Relaxed surfaces of KNa3InGa3Sb15Bi (Pm)

Miller indices refer to the conventional cell with roughly a = 10.3 Å, b = 4.2 Å, c = 17.4 Å, beta = 90.0°. A slab's termination, or an adsorbate's site, needn't be the most stable one. Unless it was free, the lattice is the bulk crystal's, which may come from another functional.

A (001) slab (1 Bi, 3 Ga, 1 In, 1 K, 3 Na and 15 Sb atoms), relaxed in r2SCAN+rVV10 with the first 12 atoms held:
24
Lattice="4.219 0 0 0 10.2914 0 0 0 32.4671" pbc="T T F"
Sb 2.11 9.204 12.597
Sb 0 7.292 13.009
Sb 0 2.165 13.15
Sb 2.11 4.069 13.541
Ga 2.11 9.864 15.193
Sb 0 1.089 15.779
K 0 4.717 16.276
Sb 2.11 7.611 16.619
Na 2.11 1.148 18.381
Sb 0 8.326 18.43
Sb 2.11 4.473 19.101
Ga 0 5.972 19.752
Bi 0 2.611 7.614
Na 2.11 5.188 7.965
Sb 2.11 2.381 9.645
Sb 0 6.266 10.348
Na 0 10.276 10.263
Ga 2.11 4.712 10.965
Sb 0 1.483 21.051
Sb 2.11 3.336 21.681
Sb 2.11 8.219 21.997
Sb 0 6.319 22.412
In 0 0.274 23.576
Sb 2.11 9.211 24.73

A (001) slab (1 Bi, 3 Ga, 1 In, 1 K, 3 Na and 15 Sb atoms), relaxed in r2SCAN+rVV10 with the first 12 atoms held:
24
Lattice="4.219 0 0 0 10.2914 0 0 0 32.2659" pbc="T T F"
In 0 0.585 12.536
Sb 2.11 9.224 13.366
Bi 0 3.188 13.835
Na 2.11 6.08 13.837
Sb 2.11 2.338 15.696
Na 0 9.642 15.993
Sb 0 6.205 16.434
Ga 2.11 4.664 17.009
Sb 2.11 9.204 18.653
Sb 0 7.292 19.064
Sb 0 2.165 19.206
Sb 2.11 4.069 19.597
Sb 2.11 4.143 7.667
Ga 0 5.222 8.787
Sb 0 0.962 9.673
Sb 2.11 2.833 10.264
Sb 2.11 8.212 10.718
Sb 0 6.304 11.183
Ga 2.11 9.86 21.231
Sb 0 1.102 21.859
K 0 4.753 22.382
Sb 2.11 7.551 22.58
Na 2.11 0.009 24.259
Sb 0 7.842 24.51

A (101) slab (2 Bi, 6 Ga, 2 In, 2 K, 6 Na and 30 Sb atoms), relaxed in r2SCAN+rVV10 with the first 22 atoms held:
48
Lattice="4.219 0 0 0 20.0918 0 0 0 32.2907" pbc="T T F"
Ga 2.11 9.145 12.29
Sb 0 5.573 12.586
Sb 0 1.218 12.957
Sb 0 12.213 13.508
Sb 0 9.4 13.897
Na 2.11 18.822 14.198
Sb 2.11 2.486 14.449
Ga 2.11 15.368 14.566
Na 2.11 7.179 15.254
Sb 2.11 12.831 15.35
Sb 0 16.639 15.61
Sb 2.11 0.716 16.681
Sb 0 4.957 16.76
K 0 10.791 17.283
In 0 2.263 17.693
Sb 0 14.91 17.87
Na 0 18.745 18.361
Sb 2.11 8.225 18.491
Sb 2.11 5.408 18.676
Sb 2.11 16.225 19.317
Sb 2.11 11.947 19.959
Ga 0 8.415 20.114
Sb 0 19.803 7.727
K 0 5.773 8.514
Sb 0 9.531 8.867
Na 0 12.839 8.872
Sb 2.11 15.285 8.936
In 0 17.203 8.889
Sb 2.11 0.249 9.618
Sb 2.11 3.088 9.566
Sb 2.11 10.833 10.267
Sb 2.11 6.804 11.068
Ga 0 3.249 11.209
Sb 2.11 15.743 11.832
Bi 0 17.776 11.812
Sb 2.11 0.172 20.653
Bi 0 2.231 20.713
Ga 2.11 14.336 21.194
Sb 0 10.681 21.481
Sb 0 6.532 21.993
Sb 0 17.44 22.6
Sb 0 14.599 22.816
Ga 2.11 0.398 23.369
Sb 2.11 7.845 23.391
Na 2.11 12.129 23.452
Na 2.11 4.506 23.679
Sb 0 1.993 23.818
Sb 2.11 18.046 24.455

A (10-3) slab (3 Bi, 9 Ga, 3 In, 3 K, 9 Na and 45 Sb atoms), relaxed in r2SCAN+rVV10 with the first 30 atoms held:
72
Lattice="4.219 0 0 0 35.607 0 0 0 30.4827" pbc="T T F"
Sb 2.11 8.689 12.182
Ga 0 7.064 12.346
Na 0 26.615 12.658
Na 2.11 30.776 12.802
Ga 2.11 14.874 13.202
Sb 0 13.264 13.43
Sb 0 18.185 13.853
Sb 0 1.491 13.964
Ga 2.11 21.482 14.365
Sb 2.11 24.153 14.375
Sb 2.11 35.174 14.385
Sb 0 5.654 14.648
Sb 2.11 28.262 14.747
K 0 9.855 14.767
Sb 2.11 16.717 15.145
Sb 0 31.977 15.309
Sb 0 20.417 15.619
Sb 2.11 7.162 15.88
Na 2.11 2.961 16.21
Sb 0 13.608 16.25
In 0 27.225 16.278
Bi 0 24.319 16.414
Sb 2.11 30.465 16.553
Sb 2.11 11.756 16.838
Sb 2.11 35.314 17.205
Ga 0 33.688 17.368
Na 0 17.632 17.68
Na 2.11 21.794 17.825
Ga 2.11 5.892 18.224
Sb 0 4.281 18.453
Na 2.11 4.392 8.259
Sb 0 22.079 8.354
Ga 2.11 23.596 8.671
Sb 0 27.187 8.665
Sb 0 10.833 8.763
Sb 2.11 33.161 9.187
Sb 2.11 9.012 9.345
Sb 0 14.406 9.361
Ga 2.11 30.557 9.557
Sb 2.11 1.63 9.664
K 0 18.536 9.837
Sb 2.11 25.787 10.088
Sb 0 5.314 10.37
Sb 0 29.306 10.565
Sb 2.11 15.77 10.683
In 0 0.612 11.205
Na 2.11 11.951 11.204
Sb 0 22.507 11.216
Bi 0 33.25 11.245
Sb 2.11 3.748 11.568
Sb 2.11 20.624 11.829
Sb 0 9.288 18.766
Sb 0 28.105 18.989
Ga 2.11 12.472 19.444
Sb 2.11 26.154 19.434
Sb 2.11 15.18 19.549
Sb 2.11 19.196 19.567
Sb 0 32.346 19.655
Sb 2.11 7.795 20.034
K 0 0.87 20.098
Sb 0 22.718 20.39
Sb 0 11.404 20.67
Na 2.11 30.094 20.669
In 0 18.196 21.173
Sb 2.11 33.457 21.197
Sb 0 4.67 21.311
Bi 0 15.274 21.582
Sb 2.11 21.112 21.651
Ga 0 24.851 21.88
Na 0 8.573 22.16
Sb 2.11 3.049 22.253
Sb 2.11 26.37 22.309

A (100) slab (2 Bi, 6 Ga, 2 In, 2 K, 6 Na and 30 Sb atoms), relaxed in r2SCAN+rVV10 with the first 28 atoms held:
48
Lattice="4.219 0 0 0 17.3778 0 0 0 35.8024" pbc="T T F"
Sb 2.11 13.551 12.587
Sb 2.11 1.46 12.669
Na 0 16.205 13.057
Ga 2.11 10.948 13.216
In 0 2.27 14.332
Sb 0 10.344 14.726
Na 2.11 7.742 14.754
Sb 0 5.062 14.91
Sb 0 12.96 15.833
Sb 2.11 16.467 16.047
Sb 2.11 4.468 16.787
Bi 0 0.94 16.919
Sb 2.11 12.547 17.732
Sb 2.11 6.982 18.071
K 0 9.805 18.348
Ga 2.11 15.127 18.358
Ga 0 6.314 19.561
Na 2.11 0.905 19.811
Sb 0 15.684 19.906
Sb 0 3.677 20.019
Sb 0 13.041 20.961
Sb 2.11 9.427 21.238
Sb 0 7.608 21.931
Sb 2.11 4.001 21.95
Sb 2.11 13.43 22.877
Sb 2.11 1.338 22.96
Na 0 16.084 23.347
Ga 2.11 10.827 23.507
Sb 2.11 7.568 8.132
K 0 10.538 8.104
Ga 2.11 13.746 8.297
Sb 0 15.416 9.089
Ga 0 6.5 9.317
Sb 0 3.809 9.595
Na 2.11 0.43 9.713
Sb 0 13.055 10.687
Sb 2.11 9.391 10.973
Sb 2.11 4.085 11.526
Sb 0 7.644 11.828
In 0 1.955 24.761
Na 2.11 7.74 24.794
Sb 0 4.825 24.857
Sb 0 10.323 25.105
Sb 0 13.113 25.633
Sb 2.11 16.23 26.05
Sb 2.11 5.125 26.689
Bi 0 0.462 27.311
Sb 2.11 13.736 27.49

A (103) slab (3 Bi, 9 Ga, 3 In, 3 K, 9 Na and 45 Sb atoms), relaxed in r2SCAN+rVV10 with the first 30 atoms held:
72
Lattice="4.219 0 0 0 35.2497 0 0 0 30.7073" pbc="T T F"
Sb 2.11 26.08 12.276
In 0 27.927 12.368
K 0 8.786 12.781
Na 2.11 4.643 12.853
Ga 2.11 20.317 13.197
Sb 0 21.942 13.457
Sb 0 17.06 13.877
Sb 0 33.587 13.882
Ga 2.11 13.797 14.376
Sb 2.11 0.185 14.529
Sb 2.11 11.134 14.506
Na 0 25.149 14.768
Bi 0 29.551 14.782
Sb 2.11 7.181 15.119
Sb 2.11 18.524 15.155
Sb 0 3.485 15.275
Sb 0 14.828 15.634
Sb 2.11 27.894 15.982
Na 2.11 32.067 16.209
Sb 0 21.591 16.281
Ga 0 8.164 16.424
Sb 0 10.863 16.435
Sb 2.11 4.842 16.701
Sb 2.11 23.456 16.865
Sb 2.11 35.034 17.349
In 0 1.632 17.441
Na 2.11 13.597 17.926
K 0 17.74 17.854
Ga 2.11 29.271 18.271
Sb 0 30.896 18.53
Na 2.11 31.087 8.26
Sb 0 13.186 8.36
Sb 0 7.939 8.591
Ga 2.11 11.638 8.576
Sb 0 24.039 8.741
Sb 2.11 2.041 9.34
Bi 0 20.598 9.276
Sb 2.11 25.832 9.427
Ga 2.11 4.673 9.569
Sb 2.11 9.411 9.926
Sb 2.11 33.601 9.982
Sb 0 29.819 10.241
Na 0 16.725 10.444
Sb 0 5.907 10.571
Sb 2.11 19.242 10.758
Sb 0 12.659 11.184
Na 2.11 22.96 11.183
Sb 0 1.962 11.299
Ga 0 34.484 11.34
Sb 2.11 31.256 11.607
Sb 2.11 14.551 11.821
Sb 0 7.166 18.89
Sb 0 25.933 18.892
Ga 2.11 22.793 19.504
Sb 2.11 9.026 19.588
Sb 2.11 20.085 19.617
Na 0 33.989 19.893
Bi 0 2.827 20.111
Sb 2.11 27.421 20.135
Sb 2.11 16.022 20.227
Sb 0 12.549 20.636
Na 2.11 5.351 20.688
Sb 0 23.805 20.768
Sb 2.11 1.241 21.322
Ga 0 17.203 21.301
Sb 0 30.697 21.39
Sb 0 19.856 21.549
In 0 10.204 22.145
Sb 2.11 13.91 22.1
Sb 2.11 32.431 22.161
Sb 2.11 8.429 22.418
K 0 26.875 22.697

A (103) slab (3 Bi, 9 Ga, 3 In, 3 K, 9 Na and 45 Sb atoms), relaxed in r2SCAN+rVV10 with the first 30 atoms held:
72
Lattice="4.219 0 0 0 35.2497 0 0 0 30.7073" pbc="T T F"
Sb 2.11 26.08 12.276
In 0 27.927 12.368
K 0 8.786 12.781
Na 2.11 4.643 12.853
Ga 2.11 20.317 13.197
Sb 0 21.942 13.457
Sb 0 17.06 13.877
Sb 0 33.587 13.882
Ga 2.11 13.797 14.376
Sb 2.11 0.185 14.529
Sb 2.11 11.134 14.506
Na 0 25.149 14.768
Bi 0 29.551 14.782
Sb 2.11 7.181 15.119
Sb 2.11 18.524 15.155
Sb 0 3.485 15.275
Sb 0 14.828 15.634
Sb 2.11 27.894 15.982
Na 2.11 32.067 16.209
Sb 0 21.591 16.281
Ga 0 8.164 16.424
Sb 0 10.863 16.435
Sb 2.11 4.842 16.701
Sb 2.11 23.456 16.865
Sb 2.11 35.034 17.349
In 0 1.632 17.441
Na 2.11 13.597 17.926
K 0 17.74 17.854
Ga 2.11 29.271 18.271
Sb 0 30.896 18.53
Na 2.11 31.088 8.257
Sb 0 13.198 8.359
Sb 0 7.96 8.576
Ga 2.11 11.652 8.571
Sb 0 24.039 8.736
Sb 2.11 2.031 9.323
Bi 0 20.642 9.276
Sb 2.11 25.835 9.426
Ga 2.11 4.661 9.558
Sb 2.11 9.424 9.921
Sb 2.11 33.602 9.977
Sb 0 29.82 10.239
Sb 0 5.909 10.544
Na 0 16.731 10.463
Sb 2.11 19.265 10.749
Sb 0 12.654 11.182
Na 2.11 22.974 11.205
Sb 0 1.964 11.286
Ga 0 34.482 11.34
Sb 2.11 31.26 11.605
Sb 2.11 14.545 11.823
Sb 0 7.174 18.887
Sb 0 25.932 18.887
Ga 2.11 22.802 19.507
Sb 2.11 9.033 19.589
Sb 2.11 20.091 19.624
Na 0 33.948 19.931
Bi 0 2.844 20.104
Sb 2.11 27.417 20.132
Sb 2.11 16.026 20.251
Sb 0 12.542 20.624
Na 2.11 5.351 20.678
Sb 0 23.813 20.773
Sb 2.11 1.226 21.279
Ga 0 17.229 21.301
Sb 0 30.622 21.394
Sb 0 19.875 21.56
In 0 10.203 22.147
Sb 2.11 13.885 22.099
Sb 2.11 32.339 22.201
Sb 2.11 8.428 22.418
K 0 26.916 22.703

A (10-1) slab (2 Bi, 6 Ga, 2 In, 2 K, 6 Na and 30 Sb atoms), relaxed in r2SCAN+rVV10 with the first 22 atoms held:
48
Lattice="4.219 0 0 0 20.3007 0 0 0 31.999" pbc="T T F"
Ga 2.11 16.01 12.156
Bi 0 19.489 12.533
Sb 0 3.76 12.891
Sb 0 12.892 13.343
Sb 0 15.705 13.773
Na 2.11 6.149 14.115
Sb 2.11 2.297 14.207
Ga 2.11 9.693 14.415
Na 2.11 17.993 15.008
Sb 2.11 12.256 15.192
Sb 0 8.406 15.41
Sb 2.11 3.813 16.589
Sb 0 20.277 16.593
Na 0 14.305 16.942
Ga 0 2.482 17.535
Sb 0 10.1 17.69
Sb 2.11 16.77 17.943
K 0 6.106 18.259
Sb 2.11 19.578 18.422
Sb 2.11 8.781 19.117
Sb 2.11 13.015 19.652
In 0 16.626 19.786
Sb 0 5.358 7.653
K 0 12.125 8.454
Sb 2.11 9.299 8.73
Sb 0 15.809 8.743
Na 0 19.361 8.768
Ga 0 7.662 8.962
Sb 2.11 1.775 9.086
Sb 2.11 4.597 9.455
Sb 2.11 14.403 10.046
Sb 2.11 18.294 10.87
In 0 1.661 10.96
Sb 0 7.331 11.679
Sb 2.11 9.266 11.674
Sb 0 2.597 20.351
Sb 2.11 4.53 20.442
Ga 2.11 10.666 20.943
Bi 0 14.23 21.352
Sb 0 18.639 21.767
Sb 0 7.438 22.29
Sb 0 10.289 22.564
Ga 2.11 4.33 23.122
Sb 2.11 17.262 23.132
Na 2.11 12.602 23.331
Sb 0 2.708 23.405
Na 2.11 0.223 23.477
Sb 2.11 6.802 24.143

A (10-1) slab (2 Bi, 6 Ga, 2 In, 2 K, 6 Na and 30 Sb atoms), relaxed in r2SCAN+rVV10 with the first 22 atoms held:
48
Lattice="4.219 0 0 0 20.3007 0 0 0 31.999" pbc="T T F"
Ga 2.11 16.01 12.156
Bi 0 19.489 12.533
Sb 0 3.76 12.891
Sb 0 12.892 13.343
Sb 0 15.705 13.773
Na 2.11 6.149 14.115
Sb 2.11 2.297 14.207
Ga 2.11 9.693 14.415
Na 2.11 17.993 15.008
Sb 2.11 12.256 15.192
Sb 0 8.406 15.41
Sb 2.11 3.813 16.589
Sb 0 20.277 16.593
Na 0 14.305 16.942
Ga 0 2.482 17.535
Sb 0 10.1 17.69
Sb 2.11 16.77 17.943
K 0 6.106 18.259
Sb 2.11 19.578 18.422
Sb 2.11 8.781 19.117
Sb 2.11 13.015 19.652
In 0 16.626 19.786
Sb 0 5.344 7.663
K 0 12.065 8.53
Sb 2.11 9.27 8.663
Sb 0 15.835 8.784
Na 0 19.418 8.773
Ga 0 7.658 8.952
Sb 2.11 1.774 9.083
Sb 2.11 4.592 9.467
Sb 2.11 14.4 10.043
Sb 2.11 18.292 10.867
In 0 1.667 10.963
Sb 0 7.39 11.674
Sb 2.11 9.329 11.656
Sb 0 2.568 20.344
Sb 2.11 4.504 20.446
Ga 2.11 10.662 20.944
Bi 0 14.23 21.352
Sb 0 18.711 21.708
Sb 0 7.445 22.289
Sb 0 10.293 22.567
Sb 2.11 17.313 23.042
Ga 2.11 4.337 23.132
Na 2.11 12.572 23.344
Na 2.11 0.296 23.452
Sb 0 2.736 23.462
Sb 2.11 6.812 24.141

A (010) slab (6 Bi, 18 Ga, 6 In, 6 K, 18 Na and 90 Sb atoms), relaxed in r2SCAN+rVV10 with the first 72 atoms held:
144
Lattice="20.0918 0 0 10.3328 17.8012 0 0 0 28.2171" pbc="T T F"
Sb 19.376 1.65 11.999
Sb 7.261 2.98 11.999
Na 12.913 3.077 11.999
Ga 4.724 3.764 11.999
Sb 17.606 3.881 11.999
Na 21.361 4.132 11.999
Ga 10.946 6.04 11.999
Sb 4.757 6.435 11.999
Sb 13.311 7.272 11.999
Sb 9.033 7.914 11.999
Sb 19.85 8.555 11.999
Sb 17.033 8.74 11.999
Sb 24.542 10.55 11.999
Sb 12.427 11.881 11.999
Na 18.079 11.977 11.999
Ga 9.89 12.665 11.999
Sb 22.772 12.782 11.999
Na 26.528 13.033 11.999
Ga 16.113 14.94 11.999
Sb 9.923 15.336 11.999
Sb 18.477 16.173 11.999
Sb 14.2 16.814 11.999
Sb 25.017 17.455 11.999
Sb 22.199 17.64 11.999
Sb 5.182 0.46 14.109
In 17.829 0.637 14.109
K 9.3 1.047 14.109
Sb 15.135 1.571 14.109
Sb 3.453 2.72 14.109
Sb 10.692 4.434 14.109
Sb 7.879 4.823 14.109
Sb 18.874 5.373 14.109
Sb 14.519 5.744 14.109
Bi 22.812 6.634 14.109
Ga 16.843 7.117 14.109
Na 6.513 8.87 14.109
Sb 10.349 9.361 14.109
In 22.995 9.538 14.109
K 14.467 9.947 14.109
Sb 20.301 10.471 14.109
Sb 8.619 11.621 14.109
Sb 15.859 13.334 14.109
Sb 13.045 13.723 14.109
Sb 24.041 14.274 14.109
Sb 19.685 14.645 14.109
Bi 27.979 15.535 14.109
Ga 22.01 16.018 14.109
Na 11.68 17.77 14.109
Sb 19.376 1.65 16.218
Sb 7.261 2.98 16.218
Na 12.913 3.077 16.218
Ga 4.724 3.764 16.218
Sb 17.606 3.881 16.218
Na 21.361 4.132 16.218
Ga 10.946 6.04 16.218
Sb 4.757 6.435 16.218
Sb 13.311 7.272 16.218
Sb 9.033 7.914 16.218
Sb 19.85 8.555 16.218
Sb 17.033 8.74 16.218
Sb 24.542 10.55 16.218
Sb 12.427 11.881 16.218
Na 18.079 11.977 16.218
Ga 9.89 12.665 16.218
Sb 22.772 12.782 16.218
Na 26.528 13.033 16.218
Ga 16.113 14.94 16.218
Sb 9.923 15.336 16.218
Sb 18.477 16.173 16.218
Sb 14.2 16.814 16.218
Sb 25.017 17.455 16.218
Sb 22.199 17.64 16.218
Sb 12.549 11.676 7.597
Sb 13.284 7.28 7.802
Sb 19.417 1.847 7.904
Sb 17.075 8.855 7.886
Na 21.351 4.429 8.216
Sb 19.674 8.058 8.217
Sb 8.56 7.224 8.337
Na 18.039 11.923 8.276
Sb 17.448 3.642 8.418
Ga 11.038 6.231 8.425
Ga 10.316 12.646 8.451
Sb 10.614 15.213 8.658
Bi 23.785 6.563 9.289
K 9.228 0.804 9.586
Sb 7.981 4.531 9.601
Sb 13.185 13.427 9.686
Sb 15.978 13.729 9.67
In 17.752 0.552 9.844
Sb 10.176 9.212 9.758
Sb 20.443 10.312 9.772
Sb 19.565 14.738 9.844
Sb 3.422 2.783 9.885
Sb 18.952 5.56 9.949
Sb 14.416 5.72 9.863
Ga 16.737 7.092 9.859
K 14.465 9.934 9.911
Sb 8.459 11.545 9.891
Bi 28.024 15.429 9.857
Na 1.442 0.237 10.015
Sb 15.164 1.723 9.993
Sb 10.754 4.184 10.02
Na 6.343 8.705 10.049
Sb 24.195 14.29 10.042
In 22.971 9.121 10.164
Sb 5.31 0.842 10.363
Ga 21.951 15.507 10.444
Ga 16.784 6.606 17.773
Sb 10.476 9.742 17.854
In 17.805 0.22 18.053
Sb 19.029 5.39 18.175
Na 6.609 9.137 18.202
Sb 20.33 10.624 18.225
Sb 15.92 13.084 18.197
Na 11.51 17.605 18.168
K 9.298 1.034 18.306
Sb 3.293 2.644 18.326
Sb 8.589 11.683 18.332
Sb 24.118 14.461 18.268
Sb 15.276 1.412 18.445
Sb 14.398 5.837 18.373
Bi 22.857 6.528 18.36
In 22.918 9.452 18.373
Sb 19.582 14.621 18.354
Ga 21.903 15.993 18.358
Sb 5.009 0.311 18.459
Sb 8.019 4.527 18.531
Sb 10.811 4.828 18.547
K 14.394 9.705 18.631
Sb 13.148 13.432 18.616
Bi 28.952 15.464 18.928
Sb 5.448 6.313 19.559
Ga 5.15 3.745 19.766
Sb 22.614 12.543 19.799
Ga 16.205 15.132 19.792
Na 12.873 3.022 19.941
Sb 13.727 16.125 19.88
Na 26.517 13.33 20.001
Sb 24.84 16.959 20
Sb 24.584 10.747 20.313
Sb 22.242 17.756 20.331
Sb 18.45 16.18 20.416
Sb 7.383 2.776 20.62

A (010) slab (6 Bi, 18 Ga, 6 In, 6 K, 18 Na and 90 Sb atoms), relaxed in r2SCAN+rVV10 with the first 72 atoms held:
144
Lattice="20.0918 0 0 10.3328 17.8012 0 0 0 28.2171" pbc="T T F"
Sb 19.376 1.65 11.999
Sb 7.261 2.98 11.999
Na 12.913 3.077 11.999
Ga 4.724 3.764 11.999
Sb 17.606 3.881 11.999
Na 21.361 4.132 11.999
Ga 10.946 6.04 11.999
Sb 4.757 6.435 11.999
Sb 13.311 7.272 11.999
Sb 9.033 7.914 11.999
Sb 19.85 8.555 11.999
Sb 17.033 8.74 11.999
Sb 24.542 10.55 11.999
Sb 12.427 11.881 11.999
Na 18.079 11.977 11.999
Ga 9.89 12.665 11.999
Sb 22.772 12.782 11.999
Na 26.528 13.033 11.999
Ga 16.113 14.94 11.999
Sb 9.923 15.336 11.999
Sb 18.477 16.173 11.999
Sb 14.2 16.814 11.999
Sb 25.017 17.455 11.999
Sb 22.199 17.64 11.999
Sb 5.182 0.46 14.109
In 17.829 0.637 14.109
K 9.3 1.047 14.109
Sb 15.135 1.571 14.109
Sb 3.453 2.72 14.109
Sb 10.692 4.434 14.109
Sb 7.879 4.823 14.109
Sb 18.874 5.373 14.109
Sb 14.519 5.744 14.109
Bi 22.812 6.634 14.109
Ga 16.843 7.117 14.109
Na 6.513 8.87 14.109
Sb 10.349 9.361 14.109
In 22.995 9.538 14.109
K 14.467 9.947 14.109
Sb 20.301 10.471 14.109
Sb 8.619 11.621 14.109
Sb 15.859 13.334 14.109
Sb 13.045 13.723 14.109
Sb 24.041 14.274 14.109
Sb 19.685 14.645 14.109
Bi 27.979 15.535 14.109
Ga 22.01 16.018 14.109
Na 11.68 17.77 14.109
Sb 19.376 1.65 16.218
Sb 7.261 2.98 16.218
Na 12.913 3.077 16.218
Ga 4.724 3.764 16.218
Sb 17.606 3.881 16.218
Na 21.361 4.132 16.218
Ga 10.946 6.04 16.218
Sb 4.757 6.435 16.218
Sb 13.311 7.272 16.218
Sb 9.033 7.914 16.218
Sb 19.85 8.555 16.218
Sb 17.033 8.74 16.218
Sb 24.542 10.55 16.218
Sb 12.427 11.881 16.218
Na 18.079 11.977 16.218
Ga 9.89 12.665 16.218
Sb 22.772 12.782 16.218
Na 26.528 13.033 16.218
Ga 16.113 14.94 16.218
Sb 9.923 15.336 16.218
Sb 18.477 16.173 16.218
Sb 14.2 16.814 16.218
Sb 25.017 17.455 16.218
Sb 22.199 17.64 16.218
Sb 12.553 11.728 7.593
Sb 19.368 1.802 7.84
Sb 13.267 7.292 7.791
Sb 17.079 8.875 7.893
Na 21.328 4.34 8.232
Sb 19.67 8.075 8.233
Sb 8.55 7.22 8.319
Na 18.066 11.941 8.272
Sb 17.38 3.578 8.394
Ga 11.028 6.232 8.419
Ga 10.315 12.665 8.466
Sb 10.576 15.24 8.72
Bi 23.747 6.551 9.303
K 9.208 0.805 9.586
Sb 7.982 4.537 9.608
Sb 10.162 9.204 9.747
Sb 13.185 13.455 9.703
Sb 15.985 13.701 9.689
In 17.751 0.555 9.844
Sb 3.482 2.805 9.846
Sb 14.405 5.736 9.849
Sb 20.445 10.329 9.785
Sb 18.903 5.506 9.91
Ga 16.73 7.098 9.855
K 14.453 9.938 9.902
Sb 8.458 11.549 9.894
Sb 19.572 14.718 9.865
Bi 27.975 15.432 9.895
Na 1.46 0.303 9.971
Sb 15.146 1.705 9.955
Sb 10.755 4.186 10.017
Sb 24.159 14.224 9.971
Na 6.341 8.69 10.055
In 22.969 9.124 10.164
Sb 5.317 0.799 10.326
Ga 21.964 15.508 10.436
Ga 16.798 6.608 17.781
Sb 10.483 9.7 17.891
In 17.803 0.223 18.053
Sb 18.993 5.323 18.246
Na 6.627 9.204 18.246
Sb 15.922 13.087 18.201
Na 11.507 17.591 18.163
K 9.286 1.037 18.315
Sb 3.291 2.649 18.323
Bi 22.808 6.532 18.322
Sb 20.313 10.606 18.262
Sb 24.07 14.407 18.307
Sb 15.279 1.429 18.432
Sb 14.406 5.817 18.352
In 22.917 9.455 18.373
Sb 8.649 11.706 18.371
Sb 19.571 14.637 18.368
Ga 21.897 15.998 18.362
Sb 4.995 0.304 18.47
Sb 8.018 4.555 18.514
Sb 10.819 4.801 18.529
K 14.374 9.705 18.631
Sb 13.149 13.437 18.609
Bi 28.914 15.452 18.914
Sb 5.409 6.339 19.497
Ga 5.149 3.764 19.751
Sb 22.547 12.478 19.823
Ga 16.195 15.133 19.798
Na 12.9 3.04 19.946
Sb 13.717 16.12 19.898
Na 26.495 13.24 19.986
Sb 24.836 16.976 19.984
Sb 22.246 17.776 20.324
Sb 24.535 10.703 20.377
Sb 18.433 16.192 20.426
Sb 7.387 2.828 20.624
